Relaxed structures from a DFT study of an SnS-type monolayer of GeSe; at +2% biaxial strain

They can include metastable forms, forms that only their symmetry keeps from distorting, and reference structures, such as a clean host or a free molecule. Many lattices were held, and may come from another functional.

A free-standing sheet (2 Ge and 2 Se atoms), relaxed in r2SCAN+rVV10:
4
Lattice="4.7081 0 0 0 3.8478 0 0 0 17" pbc="T T F"
Se 0.214 0 7.223
Ge 2.568 1.924 7.36
Ge 0.214 0 9.64
Se 2.568 1.924 9.777

A free-standing sheet (2 Ge and 2 Se atoms), relaxed in r2SCAN+rVV10:
4
Lattice="4.7081 0 0 0 3.8478 0 0 0 17" pbc="T T F"
Ge 2.886 1.924 7.183
Se 4.604 0 7.335
Se 2.25 1.924 9.624
Ge 0.532 3.847 9.775

A free-standing sheet (2 Ge and 2 Se atoms), relaxed in r2SCAN+rVV10:
4
Lattice="4.7081 0 0 0 3.8478 0 0 0 17" pbc="T T F"
Ge 2.066 1.924 7.185
Se 0.312 0 7.306
Se 2.47 1.924 9.694
Ge 0.716 0 9.815

A free-standing sheet (2 Ge and 2 Se atoms), relaxed in r2SCAN+rVV10:
4
Lattice="4.7081 0 0 0 3.8478 0 0 0 17" pbc="T T F"
Ge 2.568 2.111 7.332
Se 0.214 3.661 7.264
Ge 0.214 0.187 9.668
Se 2.568 1.737 9.736

A free-standing sheet (2 Ge and 2 Se atoms), relaxed in r2SCAN+rVV10 while held at one point of the path of reversal:
4
Lattice="4.7081 0 0 0 3.8478 0 0 0 17" pbc="T T F"
Ge 2.06 1.924 7.158
Se 0.308 0 7.292
Se 2.474 1.924 9.667
Ge 0.722 3.847 9.8

A free-standing sheet (2 Ge and 2 Se atoms), relaxed in r2SCAN:
4
Lattice="4.8479 0 0 0 3.828 0 0 0 17" pbc="T T F"
Se 0.22 0 7.224
Ge 2.644 1.914 7.376
Ge 0.22 0 9.624
Se 2.644 1.914 9.776

A free-standing sheet (2 Ge and 2 Se atoms), relaxed in r2SCAN:
4
Lattice="4.8479 0 0 0 3.828 0 0 0 17" pbc="T T F"
Ge 2.999 1.914 7.171
Se 4.713 0 7.359
Se 2.29 1.914 9.6
Ge 0.575 3.828 9.787

A free-standing sheet (2 Ge and 2 Se atoms), relaxed in r2SCAN:
4
Lattice="4.8479 0 0 0 3.828 0 0 0 17" pbc="T T F"
Ge 2.078 1.914 7.16
Se 0.334 0 7.33
Se 2.531 1.914 9.67
Ge 0.786 0 9.84

A free-standing sheet (2 Ge and 2 Se atoms), relaxed in r2SCAN:
4
Lattice="4.8479 0 0 0 3.828 0 0 0 17" pbc="T T F"
Ge 2.644 2.129 7.344
Se 0.22 3.613 7.276
Ge 0.22 0.215 9.656
Se 2.644 1.699 9.724

A free-standing sheet (2 Ge and 2 Se atoms), relaxed in r2SCAN while held at one point of the path of reversal:
4
Lattice="4.8479 0 0 0 3.828 0 0 0 17" pbc="T T F"
Ge 2.084 1.914 7.146
Se 0.337 0 7.301
Se 2.527 1.914 9.657
Ge 0.78 0.001 9.813

A free-standing sheet (2 Ge and 2 Se atoms), relaxed in PBEsol:
4
Lattice="4.152 0 0 0 4.0222 0 0 0 17" pbc="T T F"
Se 0.189 0 7.178
Ge 2.265 2.011 7.349
Ge 0.189 0 9.651
Se 2.265 2.011 9.822

A free-standing sheet (2 Ge and 2 Se atoms), relaxed in PBEsol:
4
Lattice="4.152 0 0 0 4.0222 0 0 0 17" pbc="T T F"
Se 0.032 0.001 7.224
Ge 2.421 2.009 7.339
Ge 0.345 0 9.702
Se 2.108 2.012 9.818

A free-standing sheet (2 Ge and 2 Se atoms), relaxed in PBEsol:
4
Lattice="4.152 0 0 0 4.0222 0 0 0 17" pbc="T T F"
Se 0.198 0 7.179
Ge 2.208 2.011 7.347
Ge 0.246 0 9.653
Se 2.256 2.011 9.821

A free-standing sheet (2 Ge and 2 Se atoms), relaxed in PBEsol:
4
Lattice="4.152 0 0 0 4.0222 0 0 0 17" pbc="T T F"
Se 0.189 3.896 7.193
Ge 2.265 2.138 7.332
Ge 0.189 0.127 9.668
Se 2.265 1.884 9.807

A free-standing sheet (2 Ge and 2 Se atoms), relaxed in PBEsol while held at one point of the path of reversal:
4
Lattice="4.152 0 0 0 4.0222 0 0 0 17" pbc="T T F"
Se 0.189 3.894 7.215
Ge 2.266 2.139 7.352
Ge 0.187 0.128 9.69
Se 2.265 1.884 9.826

A free-standing sheet (2 Ge and 2 Se atoms), relaxed in LDA:
4
Lattice="4.1064 0 0 0 3.9909 0 0 0 17" pbc="T T F"
Se 0.037 0.002 7.231
Ge 2.389 1.993 7.342
Ge 0.336 0 9.699
Se 2.091 1.997 9.81

A free-standing sheet (2 Ge and 2 Se atoms), relaxed in LDA:
4
Lattice="4.1064 0 0 0 3.9909 0 0 0 17" pbc="T T F"
Se 0.187 0 7.189
Ge 2.24 1.995 7.349
Ge 0.187 0 9.651
Se 2.24 1.995 9.811

A free-standing sheet (2 Ge and 2 Se atoms), relaxed in LDA:
4
Lattice="4.1064 0 0 0 3.9909 0 0 0 17" pbc="T T F"
Se 0.187 3.868 7.203
Ge 2.24 2.119 7.333
Ge 0.187 0.123 9.667
Se 2.24 1.872 9.797

A free-standing sheet (2 Ge and 2 Se atoms), relaxed in LDA while held at one point of the path of reversal:
4
Lattice="4.1064 0 0 0 3.9909 0 0 0 17" pbc="T T F"
Se 0.187 3.866 7.224
Ge 2.242 2.118 7.353
Ge 0.185 0.125 9.689
Se 2.24 1.872 9.817
